Relaxed surfaces of CNHf4 (Imma)

Miller indices refer to the conventional cell with roughly a = 6.5 Å, b = 6.5 Å, c = 9.1 Å. A slab's termination, or an adsorbate's site, needn't be the most stable one. Unless it was free, the lattice is the bulk crystal's, which may come from another functional.

A (110) slab (6 C, 24 Hf and 6 N atoms), relaxed in r2SCAN:
36
Lattice="6.4519 0 0 0.0282 6.4519 0 0 0 26.5144" pbc="T T F"
C 4.873 4.842 7.427
N 1.616 4.837 7.461
Hf 0.034 6.362 7.619
Hf 3.237 6.363 7.641
Hf 0.027 3.314 7.657
Hf 3.235 3.299 7.651
Hf 1.588 1.613 9.808
Hf 4.892 1.623 9.816
Hf 1.618 4.827 9.817
Hf 4.855 4.837 9.803
C 6.477 6.442 9.841
N 6.463 3.231 9.851
Hf 6.456 3.165 12.044
Hf 6.45 0.06 12.063
C 1.628 1.618 12.101
N 4.849 1.619 12.101
Hf 3.251 3.189 12.147
Hf 3.246 0.059 12.156
N 3.236 0.013 14.413
Hf 1.673 1.618 14.368
Hf 4.803 1.609 14.358
C 3.251 3.234 14.413
Hf 1.711 4.864 14.47
Hf 4.816 4.857 14.451
Hf 0.018 0.021 16.711
Hf 0.042 3.258 16.697
Hf 3.257 3.274 16.706
N 1.645 4.858 16.663
C 4.886 4.858 16.674
Hf 3.26 6.422 16.698
Hf 1.563 1.634 18.864
Hf 4.951 1.646 18.873
Hf 1.562 4.842 18.857
Hf 4.966 4.849 18.895
C 0.013 0.003 19.088
N 0.032 3.26 19.053

A (101) slab (4 C, 16 Hf and 4 N atoms), relaxed in r2SCAN with the first 12 atoms held:
24
Lattice="6.4519 0 0 -3.2012 5.6017 0 0 0 24.2045" pbc="T T F"
Hf 0.002 1.871 10.078
Hf 3.243 1.931 10.107
Hf -1.643 4.629 10.107
Hf 1.667 4.649 10.111
N 3.237 3.738 11.438
Hf 3.22 0.003 12.798
Hf 1.664 2.847 12.77
Hf 4.806 2.827 12.766
Hf 3.23 5.545 12.77
C 3.222 1.874 14.071
C -1.604 4.675 14.071
N 1.622 4.675 14.071
Hf 1.532 0.983 7.49
Hf 4.909 0.986 7.525
Hf 0.004 3.651 7.525
Hf 3.241 3.735 7.561
C 1.628 2.803 8.812
N 4.838 2.809 8.816
C 3.25 5.598 8.812
Hf 3.234 3.739 15.304
Hf 1.68 0.897 15.434
Hf 4.755 0.885 15.412
Hf 0.015 3.835 15.412
N 0.027 5.6 16.426

A (001) slab (6 C, 24 Hf and 6 N atoms), relaxed in r2SCAN with the first 12 atoms held:
36
Lattice="6.4554 0 0 0 6.4766 0 0 0 26.434" pbc="T T F"
Hf 0 0.06 12.103
Hf 3.228 0.06 12.052
N 1.614 1.619 12.078
N 4.842 1.619 12.078
Hf 0 3.179 12.103
Hf 3.228 3.179 12.052
Hf 1.58 1.619 14.326
Hf 4.875 1.619 14.326
C 0 0 14.354
C 0 3.238 14.354
Hf 1.58 4.857 14.382
Hf 4.875 4.857 14.382
N 1.632 4.857 7.432
N 4.823 4.857 7.432
Hf 0 3.326 7.648
Hf 3.228 3.337 7.63
Hf 0 6.388 7.648
Hf 3.228 6.378 7.63
Hf 1.65 1.619 9.792
Hf 4.805 1.619 9.792
C 3.228 3.249 9.839
Hf 1.614 4.857 9.8
Hf 4.841 4.857 9.8
C 3.228 6.466 9.839
Hf 0 3.299 16.622
Hf 3.228 3.261 16.627
N 1.619 4.857 16.601
N 4.836 4.857 16.601
Hf 0 6.416 16.622
Hf 3.228 6.454 16.627
Hf 1.692 1.619 18.786
Hf 4.763 1.619 18.786
Hf 1.696 4.857 18.798
Hf 4.759 4.857 18.798
C 3.228 3.246 18.977
C 3.228 6.469 18.977

A (011) slab (4 C, 16 Hf and 4 N atoms), relaxed in r2SCAN with the first 12 atoms held:
24
Lattice="6.4519 0 0 -3.2224 5.5895 0 0 0 24.2194" pbc="T T F"
C 0 0 10.139
N 3.226 0 10.139
N -1.611 2.795 10.139
Hf 1.623 0.887 11.442
Hf 4.834 0.935 11.395
Hf 3.271 3.74 11.442
Hf -0.039 3.75 11.424
C -1.597 4.65 12.777
Hf -1.595 2.824 14.113
Hf -3.155 5.551 14.131
Hf -0.014 5.561 14.113
Hf 1.646 2.777 14.16
C 4.812 0.948 7.728
Hf -0.071 1.838 8.795
Hf 3.286 1.829 8.838
Hf 1.602 4.734 8.795
Hf -1.619 4.663 8.892
N 1.636 0.91 15.402
C 0.031 3.71 15.403
N 3.258 3.718 15.402
Hf -1.587 4.645 16.642
Hf 0.106 1.888 16.716
Hf 3.193 1.883 16.669
Hf 1.647 4.554 16.716

A (101) slab (8 C, 32 Hf and 8 N atoms), relaxed in r2SCAN:
48
Lattice="6.4519 0 0 -0.0494 11.2034 0 0 0 25.532" pbc="T T F"
N 1.629 2.823 7.784
Hf 0.077 1.914 8.761
Hf 3.15 1.925 8.795
Hf 1.61 4.585 8.786
Hf 3.286 7.518 8.819
Hf 4.837 4.702 8.885
Hf 6.355 7.516 8.857
Hf 1.572 10.25 8.901
Hf 4.809 10.183 8.858
C 1.615 0.941 10.106
C -0.002 3.73 10.106
N 3.211 3.73 10.095
C 4.815 6.53 10.147
C 3.186 9.347 10.15
N -0.027 9.352 10.156
Hf 4.82 2.847 11.412
Hf 3.249 5.556 11.425
Hf 6.394 5.573 11.444
Hf 4.808 8.407 11.412
Hf 1.572 8.475 11.444
Hf 0.001 11.181 11.437
Hf 1.6 2.792 11.461
Hf 3.144 11.193 11.455
N 4.813 4.653 12.756
N 1.561 10.278 12.776
Hf 1.603 0.881 14.12
Hf 4.824 0.935 14.071
Hf 3.231 3.738 14.077
Hf 6.373 3.75 14.095
Hf 1.567 6.524 14.12
Hf 4.802 6.457 14.088
Hf -0.019 9.358 14.088
Hf 3.126 9.375 14.107
C 4.808 2.787 15.426
C 3.189 5.584 15.382
N 6.401 5.579 15.376
C 1.559 8.402 15.385
N 3.163 11.201 15.437
C 6.376 11.201 15.426
Hf 4.803 4.681 16.631
Hf 1.537 10.23 16.647
Hf 3.273 1.803 16.737
Hf 1.565 4.748 16.674
Hf 0.019 7.415 16.675
Hf 3.088 7.413 16.713
Hf 4.764 10.346 16.746
Hf 6.347 1.814 16.771
N 4.795 0.905 17.748

A (011) slab (8 C, 32 Hf and 8 N atoms), relaxed in r2SCAN:
48
Lattice="6.4519 0 0 -0.007 11.1791 0 0 0 25.555" pbc="T T F"
C 1.655 0.951 7.738
Hf 3.176 1.842 8.845
Hf 0.09 1.855 8.797
Hf 4.86 4.773 8.837
Hf 3.325 7.416 8.837
Hf 1.631 10.333 8.796
Hf 1.625 4.695 8.902
Hf 6.398 7.43 8.89
Hf 4.86 10.244 8.894
C 0.02 0.016 10.131
N 3.236 0.014 10.121
N 1.626 2.8 10.122
N 0.017 5.589 10.162
C 3.238 5.596 10.159
N 4.847 8.411 10.154
Hf 4.84 0.91 11.434
Hf 3.2 3.745 11.442
Hf 0.046 3.75 11.409
Hf 1.615 6.473 11.449
Hf 4.853 6.531 11.407
Hf 6.411 9.348 11.444
Hf 3.269 9.352 11.41
Hf 1.616 0.944 11.475
C 1.601 4.64 12.781
C 4.816 10.25 12.774
Hf 1.583 2.802 14.121
Hf 4.808 2.768 14.08
Hf 0.005 5.543 14.111
Hf 3.148 5.539 14.145
Hf 1.564 8.359 14.148
Hf 4.802 8.417 14.106
Hf 3.217 11.145 14.113
Hf 6.37 11.14 14.146
N 4.798 0.911 15.433
N 3.188 3.698 15.434
C 6.404 3.696 15.424
N 1.57 6.48 15.401
C 3.179 9.295 15.396
N 6.4 9.301 15.393
Hf 3.248 1.87 16.71
Hf 1.557 4.646 16.661
Hf 0.019 7.461 16.665
Hf 3.091 7.474 16.718
Hf 1.557 10.117 16.718
Hf 4.792 10.195 16.653
Hf 6.334 1.857 16.758
Hf 4.785 4.558 16.759
C 4.769 2.76 17.817

A (121) slab (16 C, 64 Hf and 16 N atoms), relaxed in r2SCAN:
96
Lattice="11.1608 0 0 -3.6931 12.3641 0 0 0 26.0339" pbc="T T F"
N 6.919 3.721 7.787
Hf 8.558 2.64 8.211
Hf 7.622 5.559 8.246
Hf 2.865 2.539 8.313
Hf 1.076 8.716 8.325
Hf 6.569 8.799 8.342
Hf 5.647 11.683 8.34
Hf 1.9 5.611 8.358
Hf 0.048 11.8 8.356
N 4.658 1.355 8.821
C 3.751 4.519 8.805
C 9.468 4.54 8.828
N 2.812 7.543 8.811
C 1.903 10.686 8.762
C 7.543 10.701 8.802
Hf 5.587 3.324 9.316
Hf 6.441 0.237 9.524
Hf 4.589 6.479 9.515
Hf 3.727 9.516 9.518
Hf 0.904 0.223 9.583
Hf -0.872 6.437 9.64
Hf -1.894 9.589 9.627
Hf 0.033 3.421 9.666
N 0.962 5.345 10.286
N -0.926 11.512 10.26
Hf 3.709 1.113 10.932
Hf 9.337 1.145 10.937
Hf 2.829 4.207 10.943
Hf 1.897 7.291 10.946
Hf 0.953 10.386 10.923
Hf 8.448 4.231 10.983
Hf 7.507 7.331 10.954
Hf 6.532 10.388 10.955
C 5.59 0.006 11.601
C 3.777 6.18 11.608
N -0.914 3.097 11.658
C -1.816 6.185 11.663
N -2.763 9.287 11.678
C 7.466 12.353 11.659
Hf 0.025 5.045 12.293
Hf -1.867 11.227 12.255
Hf 0.862 1.949 12.353
Hf 6.504 1.931 12.353
Hf 5.582 5.106 12.377
Hf -0.968 8.146 12.366
Hf 4.699 8.095 12.358
Hf 3.718 11.313 12.358
N 8.357 0.861 13.005
N 6.537 7.018 13.029
Hf 3.709 2.833 13.74
Hf 9.313 2.772 13.656
Hf 2.872 5.929 13.681
Hf 8.391 5.947 13.681
Hf 7.483 8.929 13.676
Hf 1.008 12.096 13.668
Hf 6.503 12.148 13.676
Hf 1.908 9.015 13.779
C -0.044 1.698 14.426
C 5.55 1.694 14.371
N 4.647 4.781 14.375
C -1.856 7.873 14.433
C 3.735 7.89 14.375
N 2.804 10.956 14.356
Hf 7.387 0.547 15.079
Hf 1.837 0.587 15.088
Hf 6.447 3.647 15.051
Hf 0.904 3.671 15.091
Hf 5.558 6.733 15.097
Hf 0.025 6.765 15.102
Hf -0.912 9.857 15.111
Hf 4.669 9.855 15.079
N 2.772 2.533 15.748
N 0.967 8.731 15.774
Hf 4.606 1.442 16.394
Hf 3.701 4.458 16.367
Hf 1.935 10.654 16.407
Hf 10.305 1.4 16.519
Hf 8.454 7.642 16.51
Hf 2.829 7.655 16.45
Hf 7.475 10.726 16.516
Hf 9.308 4.554 16.718
N 0.922 0.335 17.222
C 5.426 3.338 17.206
C -0.017 3.359 17.228
N -0.924 6.523 17.212
C 3.659 9.542 17.232
C -1.862 9.556 17.272
Hf 1.834 2.268 17.676
Hf 0.869 5.339 17.721
Hf -0.008 8.443 17.677
Hf 5.555 8.559 17.694
Hf 4.633 11.443 17.692
Hf -1.036 11.527 17.709
Hf 7.273 2.319 17.788
Hf 6.336 5.238 17.823
N 7.976 4.157 18.247

A (312) slab (12 C, 48 Hf and 12 N atoms), relaxed in r2SCAN with the first 36 atoms held:
72
Lattice="6.4519 0 0 0.0777 15.8325 0 0 0 27.0999" pbc="T T F"
C 1.625 2.641 11.209
N 4.851 2.641 11.209
Hf 1.693 6.633 11.236
Hf 4.834 6.616 11.226
Hf 1.636 14.482 11.181
Hf 4.946 14.499 11.191
Hf 6.454 1.341 12.1
Hf 3.243 1.388 12.147
C 3.251 5.283 12.14
Hf 3.258 9.178 12.134
N 6.515 13.199 12.14
Hf 0.047 9.225 12.181
Hf 4.809 3.932 13.045
Hf 1.667 3.95 13.055
N 1.65 7.924 13.072
C 4.876 7.924 13.072
Hf 1.633 11.899 13.09
Hf 4.943 11.916 13.1
N 3.237 2.649 14.004
Hf 3.253 6.624 13.963
Hf 0.042 6.671 14.01
C 6.501 10.566 14.004
Hf 3.298 14.508 14.044
Hf 6.509 14.46 13.997
Hf 1.608 9.215 14.908
Hf 4.918 9.233 14.918
C 1.675 13.207 14.935
N 4.901 13.207 14.935
Hf 4.806 1.349 14.953
Hf 1.664 1.366 14.963
Hf 6.504 11.906 15.826
C 3.222 0.016 15.867
Hf 3.23 3.911 15.86
Hf 0.019 3.958 15.907
N 6.487 7.932 15.867
Hf 3.293 11.954 15.874
Hf 4.811 11.854 7.644
Hf 1.746 11.864 7.678
C 3.28 10.424 8.371
Hf 3.283 14.346 8.421
Hf 6.514 14.452 8.481
Hf 1.545 1.339 9.358
Hf 4.906 1.331 9.384
N 1.671 13.187 9.401
C 4.898 13.181 9.394
Hf 4.787 9.23 9.453
Hf 1.737 9.251 9.457
N 3.267 7.84 10.238
Hf 6.461 3.848 10.254
Hf 3.247 3.902 10.333
Hf 3.285 11.824 10.319
Hf 0.067 11.913 10.293
C 0.078 15.82 10.277
N 1.622 2.648 16.843
C 4.853 2.653 16.836
Hf 1.651 6.618 16.792
Hf 4.888 6.615 16.779
Hf 1.762 14.457 16.828
Hf 4.83 14.461 16.807
N 3.309 13.295 17.452
Hf 3.267 9.112 17.63
Hf 3.238 1.368 17.656
C 0.027 5.27 17.747
Hf 6.479 9.132 17.663
Hf 0.014 1.418 17.798
Hf 1.557 3.926 18.686
Hf 4.933 3.934 18.712
C 1.632 8.03 18.718
N 4.895 8.012 18.679
N 0.028 2.747 19.339
Hf 3.265 6.702 19.387
Hf 6.478 6.676 19.426

A (103) slab (8 C, 32 Hf and 8 N atoms), relaxed in r2SCAN with the first 16 atoms held:
48
Lattice="6.4766 0 0 -3.2383 10.6998 0 0 0 25.9738" pbc="T T F"
Hf -1.619 7.26 11.642
Hf 1.619 7.284 11.591
Hf -0.06 1.942 11.654
Hf 3.298 1.942 11.654
N 4.857 3.413 12.317
Hf -0.06 4.885 12.981
Hf 3.298 4.885 12.981
Hf -1.619 10.242 13.044
Hf 1.619 10.266 12.993
C 0 0.984 13.691
C 3.238 0.984 13.691
N -1.619 6.334 13.691
Hf 4.857 2.426 14.338
Hf 1.619 2.403 14.388
Hf -0.06 7.784 14.4
Hf 3.298 7.784 14.4
Hf -1.619 9.322 7.675
Hf 1.619 9.319 7.667
C -0.011 0.063 8.151
C 3.25 0.063 8.151
N 1.619 5.531 8.39
Hf 0.086 6.773 8.857
Hf 3.152 6.773 8.857
Hf 1.619 1.326 8.997
Hf 4.857 1.366 8.971
N 1.619 8.241 9.55
Hf 1.619 4.439 10.138
Hf 4.857 4.408 10.337
Hf 0.015 9.722 10.267
Hf 3.223 9.722 10.267
C 0.004 5.821 10.895
C 3.234 5.821 10.895
N 4.857 0.474 10.973
N -1.619 9.275 15.125
Hf 1.619 5.341 15.699
Hf -1.619 5.371 15.735
Hf 0.077 0.055 15.753
Hf 3.161 0.055 15.753
C 0.002 6.822 16.399
C 3.236 6.822 16.399
N 1.619 1.427 16.513
Hf 0.09 2.951 16.999
Hf 3.148 2.951 16.999
Hf -1.619 8.182 17.092
Hf 1.619 8.132 17.212
N 1.619 4.276 17.842
Hf 0.075 5.777 18.321
Hf 3.164 5.777 18.321

A (211) slab (8 C, 32 Hf and 8 N atoms), relaxed in r2SCAN with the first 19 atoms held:
48
Lattice="6.4519 0 0 -3.173 10.713 0 0 0 26.0117" pbc="T T F"
C 1.625 2.439 10.96
N 4.851 2.439 10.96
N 3.265 7.796 10.96
Hf 0.002 1.003 11.611
Hf 3.243 1.042 11.666
Hf -1.618 6.35 11.668
Hf 1.693 6.365 11.681
C 3.251 4.878 12.336
Hf 1.667 3.407 13.005
Hf 4.809 3.391 12.992
Hf 3.258 8.715 13.007
Hf 0.047 8.753 13.062
N 3.237 1.961 13.713
C -1.576 7.317 13.713
N 1.65 7.317 13.713
Hf 1.664 0.531 14.434
Hf 4.806 0.515 14.422
Hf 0.042 5.92 14.419
Hf 3.253 5.882 14.364
Hf 0.038 9.612 7.698
Hf 3.274 9.646 7.674
C 1.67 8.191 8.134
N -1.595 8.204 8.176
N -0.005 2.772 8.434
Hf 1.541 1.515 8.868
Hf 4.92 1.513 8.887
Hf 0.034 6.94 9.019
Hf 3.274 6.917 8.985
C -0.006 0.026 9.573
Hf 0.01 3.83 10.189
Hf 1.652 9.244 10.276
Hf -1.587 9.25 10.289
Hf 3.243 3.865 10.355
C 0.048 9.74 15.131
Hf 0.018 2.979 15.747
Hf 3.235 2.906 15.755
Hf 1.583 8.238 15.768
Hf -1.511 8.253 15.781
N 1.633 1.483 16.423
C 4.849 1.491 16.431
N 0.033 6.879 16.533
Hf -1.492 5.376 17.048
Hf 1.569 5.358 17.041
Hf 3.236 0.105 17.118
Hf 0.014 0.171 17.19
C 0.022 4.019 17.906
Hf 1.554 2.492 18.352
Hf 4.939 2.498 18.387

A (314) slab (14 C, 56 Hf and 14 N atoms), relaxed in r2SCAN with the first 36 atoms held:
84
Lattice="6.4519 0 0 -0.0706 19.4073 0 0 0 27.8889" pbc="T T F"
N -0.046 14.016 12.029
C 3.18 14.016 12.029
Hf 1.552 18.857 11.987
Hf 4.763 18.923 11.998
Hf 1.597 9.108 12.06
Hf 4.808 9.174 12.071
N 4.841 1.616 12.789
Hf 0.021 6.492 12.794
Hf 3.162 6.512 12.792
C 4.805 11.32 12.789
Hf -0.003 16.128 12.786
Hf 3.138 16.148 12.784
C -0.021 8.624 13.549
N 3.205 8.624 13.549
Hf 1.562 13.532 13.518
Hf 4.803 13.466 13.507
Hf 4.847 3.717 13.58
Hf 1.606 3.782 13.591
Hf 3.271 1.1 14.314
Hf 6.413 1.12 14.312
C 1.604 5.928 14.309
Hf 3.247 10.737 14.306
Hf 6.389 10.757 14.304
N 1.569 15.632 14.309
Hf 1.602 8.074 15.027
Hf 4.813 8.14 15.038
N 0.004 3.233 15.069
C 3.229 3.233 15.069
Hf 1.575 17.733 15.1
Hf 4.786 17.798 15.111
C 4.855 0.537 15.829
Hf 0.046 5.345 15.826
Hf 3.188 5.365 15.824
N 4.819 10.241 15.829
Hf -0.001 15.116 15.834
Hf 3.141 15.136 15.832
Hf 1.599 5.86 7.67
Hf 4.844 5.901 7.695
Hf 3.29 3.325 8.238
Hf 6.395 3.318 8.277
Hf 1.621 0.469 9.041
Hf 4.841 0.577 9.058
N -0.004 5.395 9.082
C 3.22 5.398 9.088
Hf 0.053 7.527 9.74
Hf 3.149 7.549 9.712
Hf 0.026 17.303 9.735
C 4.837 2.7 9.772
Hf 3.097 17.317 9.769
N 3.241 0.016 10.509
C 6.45 0.003 10.509
Hf 4.84 4.848 10.515
Hf 1.599 4.925 10.524
Hf 4.799 14.474 10.559
Hf 1.56 14.573 10.58
Hf 3.28 11.886 11.23
Hf 3.272 2.112 11.264
Hf 6.422 2.124 11.271
N 1.602 7.043 11.272
Hf 6.336 11.89 11.255
C 1.556 16.707 11.274
Hf 4.845 2.674 16.512
Hf 1.616 2.81 16.591
Hf 1.585 12.391 16.563
Hf 4.819 12.416 16.57
C -0.047 17.263 16.618
N 3.186 17.26 16.628
N 1.607 4.781 17.03
Hf 3.288 9.69 17.376
Hf 6.355 9.714 17.359
C 1.586 14.565 17.37
Hf 3.25 19.372 17.389
Hf 6.325 19.389 17.41
Hf 1.567 16.687 18.039
N -0.011 11.855 18.097
C 3.197 11.86 18.096
Hf 4.791 16.818 18.119
N 4.776 18.797 18.609
C 4.84 9.385 18.771
Hf 0.051 13.969 18.897
Hf 3.127 13.974 18.913
Hf 4.838 11.316 19.473
Hf 1.581 11.409 19.514
N 1.581 13.344 20.101

A (121) slab (8 C, 32 Hf and 8 N atoms), relaxed in r2SCAN with the first 19 atoms held:
48
Lattice="6.4519 0 0 3.1942 10.6939 0 0 0 25.3872" pbc="T T F"
Hf 3.181 3.896 10.925
Hf 6.491 3.896 10.905
Hf 4.817 9.279 10.942
Hf 8.028 9.261 11.006
C 0 0 11.638
N 3.226 0 11.638
C 1.597 5.347 11.638
Hf 1.618 1.433 12.269
Hf 4.829 1.415 12.333
Hf 3.155 6.798 12.37
Hf 6.465 6.798 12.35
N 8.035 8.263 13.017
Hf 1.595 4.417 13.701
Hf 3.152 9.729 13.684
Hf 6.463 9.729 13.664
Hf 4.806 4.4 13.765
C 4.827 0.485 14.396
N 3.198 5.832 14.396
C 6.424 5.832 14.396
N 4.872 7.648 7.743
Hf 3.321 8.843 8.221
Hf 6.368 8.903 8.193
Hf 1.618 3.434 8.33
Hf 4.84 3.466 8.319
C 3.202 4.884 8.812
N 6.49 4.867 8.815
C 4.816 10.329 8.805
Hf 4.864 6.293 9.316
Hf 8.047 6.245 9.545
Hf 3.183 0.982 9.635
Hf 6.491 0.98 9.605
N 1.607 2.423 10.256
Hf 3.199 1.939 15.088
Hf 6.417 1.952 15.082
Hf 4.801 7.295 15.086
Hf 8.043 7.256 15.079
N 4.819 3.421 15.769
Hf 3.253 4.894 16.412
Hf 6.375 4.896 16.449
Hf 4.764 10.228 16.504
Hf 8.044 10.29 16.502
C 3.22 0.95 17.25
N 6.399 1 17.204
C 4.812 6.236 17.232
Hf 1.573 2.31 17.706
Hf 4.808 2.406 17.667
Hf 3.25 7.696 17.694
Hf 6.318 7.763 17.678

A (103) slab (8 C, 32 Hf and 8 N atoms), relaxed in r2SCAN with the first 17 atoms held:
48
Lattice="6.4766 0 0 -3.2383 10.6998 0 0 0 26.6835" pbc="T T F"
Hf -1.619 7.26 11.642
Hf 1.619 7.284 11.591
Hf -0.06 1.942 11.654
Hf 3.298 1.942 11.654
N 4.857 3.413 12.317
Hf -0.06 4.885 12.981
Hf 3.298 4.885 12.981
Hf -1.619 10.242 13.044
Hf 1.619 10.266 12.993
C 0 0.984 13.691
C 3.238 0.984 13.691
N -1.619 6.334 13.691
Hf 4.857 2.426 14.338
Hf 1.619 2.403 14.388
Hf -0.06 7.784 14.4
Hf 3.298 7.784 14.4
N -1.619 9.255 15.064
Hf -1.619 9.266 7.724
Hf 1.619 9.291 7.674
C -0.001 0.059 8.167
C 3.239 0.059 8.167
Hf 1.619 1.366 8.923
Hf 0.102 6.819 8.908
Hf 3.137 6.819 8.908
Hf 4.857 1.374 8.955
N 1.619 8.289 9.6
Hf 1.619 4.437 10.213
Hf 4.857 4.405 10.324
Hf 0.022 9.731 10.277
Hf 3.217 9.731 10.277
C -0.005 5.827 10.92
C 3.243 5.827 10.92
N 4.857 0.494 10.965
Hf 1.619 5.316 15.671
Hf -1.619 5.361 15.744
Hf 0.085 0.052 15.752
Hf 3.153 0.052 15.752
C 0.009 6.834 16.432
C 3.229 6.834 16.432
N 1.619 1.427 16.507
Hf 0.085 2.942 16.994
Hf 3.153 2.942 16.994
Hf -1.619 8.218 17.052
Hf 1.619 8.189 17.244
N 1.619 4.284 17.846
Hf 0.101 5.785 18.35
Hf 3.138 5.785 18.35
N 1.619 7.006 18.925

A (201) slab (14 C, 56 Hf and 14 N atoms), relaxed in r2SCAN with the first 36 atoms held:
84
Lattice="6.4766 0 0 0 19.3192 0 0 0 27.9072" pbc="T T F"
N 1.619 1.606 12.063
Hf 3.298 6.46 12.055
Hf 6.417 6.46 12.055
N 1.619 11.266 12.063
Hf 3.298 16.071 12.072
Hf 6.417 16.071 12.072
Hf 1.619 9.136 12.783
Hf 4.857 9.083 12.802
C 0 13.95 12.824
C 3.238 13.95 12.824
Hf 1.619 18.818 12.846
Hf 4.857 18.765 12.865
Hf 0.06 2.121 13.593
Hf 3.179 2.121 13.593
N 4.857 6.975 13.584
Hf 0.06 11.829 13.576
Hf 3.179 11.829 13.576
N 4.857 16.635 13.584
C 0 0 14.345
C 3.238 0 14.345
Hf 1.619 14.452 14.323
Hf 4.857 14.505 14.304
Hf 1.619 4.815 14.386
Hf 4.857 4.867 14.367
N 1.619 2.685 15.105
Hf 3.298 7.49 15.114
Hf 6.417 7.49 15.114
N 1.619 12.344 15.105
Hf 3.298 17.198 15.097
Hf 6.417 17.198 15.097
Hf 4.857 0.502 15.844
Hf 1.619 0.554 15.825
C 0 5.369 15.866
C 3.238 5.369 15.866
Hf 1.619 10.236 15.888
Hf 4.857 10.184 15.907
N 4.857 4.75 7.811
Hf 4.857 2.801 8.345
Hf 1.619 2.628 8.407
Hf 3.325 5.341 9.024
Hf 6.39 5.341 9.024
N 1.619 0.781 9.198
N 1.619 10.157 9.291
Hf 1.619 8.16 9.749
C 3.239 3.212 9.787
C 6.475 3.212 9.787
Hf 4.857 8.048 9.856
Hf 0.088 1.066 10.517
Hf 3.15 1.066 10.517
N 4.857 5.925 10.524
Hf 0.085 10.716 10.508
Hf 3.153 10.716 10.508
N 4.857 15.513 10.862
Hf 4.857 3.745 11.338
Hf 1.619 3.775 11.327
C 0.006 8.594 11.277
C 3.233 8.594 11.277
Hf 4.857 13.527 11.281
Hf 1.619 13.404 11.383
Hf 0.087 3.25 16.637
Hf 3.152 3.25 16.637
N 4.857 8.039 16.614
Hf 0.051 12.847 16.633
Hf 3.187 12.847 16.633
N 4.857 17.752 16.627
Hf 4.857 5.925 17.319
Hf 1.619 5.811 17.364
C 0.003 10.739 17.388
C 3.236 10.739 17.388
Hf 1.619 15.545 17.374
Hf 4.857 15.612 17.354
Hf 3.317 8.631 18.122
Hf 6.398 8.631 18.122
N 1.619 13.403 18.12
Hf 3.314 18.232 18.171
Hf 6.401 18.232 18.171
Hf 1.619 11.3 18.833
C 0.003 16.098 18.813
C 3.236 16.098 18.813
Hf 4.857 11.174 18.886
Hf 0.067 14.024 19.623
Hf 3.171 14.024 19.623
Hf 1.619 16.548 20.241
Hf 4.857 16.565 20.231

A (132) slab (12 C, 48 Hf and 12 N atoms), relaxed in r2SCAN with the first 36 atoms held:
72
Lattice="6.4519 0 0 -0.0353 15.7981 0 0 0 27.1159" pbc="T T F"
C 1.625 0.004 11.234
Hf 4.846 3.997 11.236
N 4.834 7.903 11.234
Hf 1.611 11.838 11.173
Hf 4.822 11.809 11.233
Hf 1.605 3.968 11.296
Hf 3.261 9.233 12.127
Hf 6.403 9.229 12.147
Hf 0.042 1.308 12.189
Hf 3.183 1.304 12.209
N -0.004 5.268 12.168
C 3.222 5.268 12.168
Hf 4.84 6.569 13.04
N 1.611 2.634 13.102
Hf 1.599 6.54 13.1
C 4.82 10.533 13.102
Hf 1.588 14.526 13.104
Hf 4.799 14.497 13.164
C 0 0 14.035
N 3.226 0 14.035
Hf 0.039 3.964 13.994
Hf 3.181 3.961 14.014
Hf 3.236 11.837 14.056
Hf 6.378 11.834 14.076
Hf 1.618 1.301 14.907
Hf 4.829 1.272 14.967
C 1.597 5.265 14.969
Hf 1.576 9.229 15.031
Hf 4.817 9.258 14.971
N 4.805 13.164 14.969
Hf 0.014 6.569 15.924
Hf 3.155 6.565 15.944
C 3.194 10.53 15.903
N 6.42 10.53 15.903
Hf 3.233 14.494 15.862
Hf 6.375 14.49 15.881
C 1.63 10.627 7.702
Hf 1.61 14.511 7.717
Hf 4.838 14.578 7.696
N 0.047 0.102 8.411
C 3.242 0.122 8.374
Hf 0.06 11.827 8.406
Hf 3.166 11.828 8.443
Hf 1.619 9.281 9.312
Hf 1.627 1.222 9.405
Hf 4.87 1.201 9.432
Hf 4.844 9.251 9.44
N 1.61 13.136 9.371
C 4.861 5.328 9.589
Hf 3.295 6.527 10.287
Hf 6.384 6.539 10.322
C -0.003 10.533 10.279
N 3.22 10.529 10.27
Hf 0.001 14.473 10.302
Hf 3.231 14.491 10.305
Hf 4.81 3.919 16.789
Hf 1.589 3.961 16.83
N 1.586 7.88 16.825
Hf 4.814 11.789 16.765
Hf 1.578 11.728 16.881
C 4.797 15.697 16.901
Hf 3.293 1.346 17.662
Hf 6.333 1.343 17.681
N 3.198 5.268 17.703
C 6.412 5.265 17.711
Hf 0.028 9.199 17.708
Hf 3.126 9.219 17.743
Hf 1.578 6.522 18.624
N 4.818 2.513 18.733
Hf 4.803 6.436 18.717
Hf 3.259 3.935 19.386
Hf 6.355 3.931 19.431

A (301) slab (10 C, 40 Hf and 10 N atoms), relaxed in r2SCAN with the first 26 atoms held:
60
Lattice="6.4766 0 0 -3.2383 14.0328 0 0 0 27.0151" pbc="T T F"
Hf 0.06 2.982 11.656
Hf 3.179 2.982 11.656
Hf -1.619 9.954 11.701
Hf 1.619 10.009 11.688
N -1.619 7.759 12.186
Hf 1.619 5.509 12.683
Hf 4.857 5.563 12.67
Hf 0.06 12.535 12.715
Hf 3.179 12.535 12.715
N 1.619 3.329 13.233
C 0 10.345 13.233
C 3.238 10.345 13.233
Hf 1.619 1.149 13.782
Hf 4.857 1.094 13.795
Hf -0.06 8.155 13.75
Hf 3.298 8.155 13.75
N 1.619 12.931 14.28
Hf 0.06 3.675 14.809
Hf 3.179 3.675 14.809
Hf -1.619 10.681 14.777
Hf 1.619 10.736 14.764
C 0 1.485 15.327
C 3.238 1.485 15.327
N -1.619 8.501 15.327
Hf 0.06 13.327 15.845
Hf 3.179 13.327 15.845
Hf -1.619 13.729 7.666
Hf 1.619 13.716 7.675
Hf 0.066 2.133 8.552
Hf 3.172 2.133 8.552
C -3.234 14.021 9.135
C -0.004 14.021 9.135
Hf 0.076 11.833 9.548
Hf 3.162 11.833 9.548
Hf 1.619 4.763 9.633
Hf 4.857 4.896 9.601
N 1.619 2.595 10.114
Hf 4.857 0.32 10.637
Hf 1.619 0.383 10.627
Hf -0.088 7.363 10.603
Hf 3.326 7.363 10.603
C 0.003 5.171 11.129
C 3.236 5.171 11.129
N 1.619 12.149 11.134
Hf 1.619 6.295 15.816
Hf 4.857 6.264 15.824
N 1.619 4.039 16.389
Hf 1.619 1.857 16.821
Hf 4.857 1.736 16.903
Hf -0.088 8.87 16.922
Hf 3.326 8.87 16.922
N 1.619 13.748 17.107
C 0.002 6.658 17.416
C 3.236 6.658 17.416
Hf 0.087 4.459 17.945
Hf 3.152 4.459 17.945
N -1.619 9.009 18.265
Hf -1.619 7.086 18.85
Hf 1.619 6.911 18.893
N 1.619 4.915 19.215
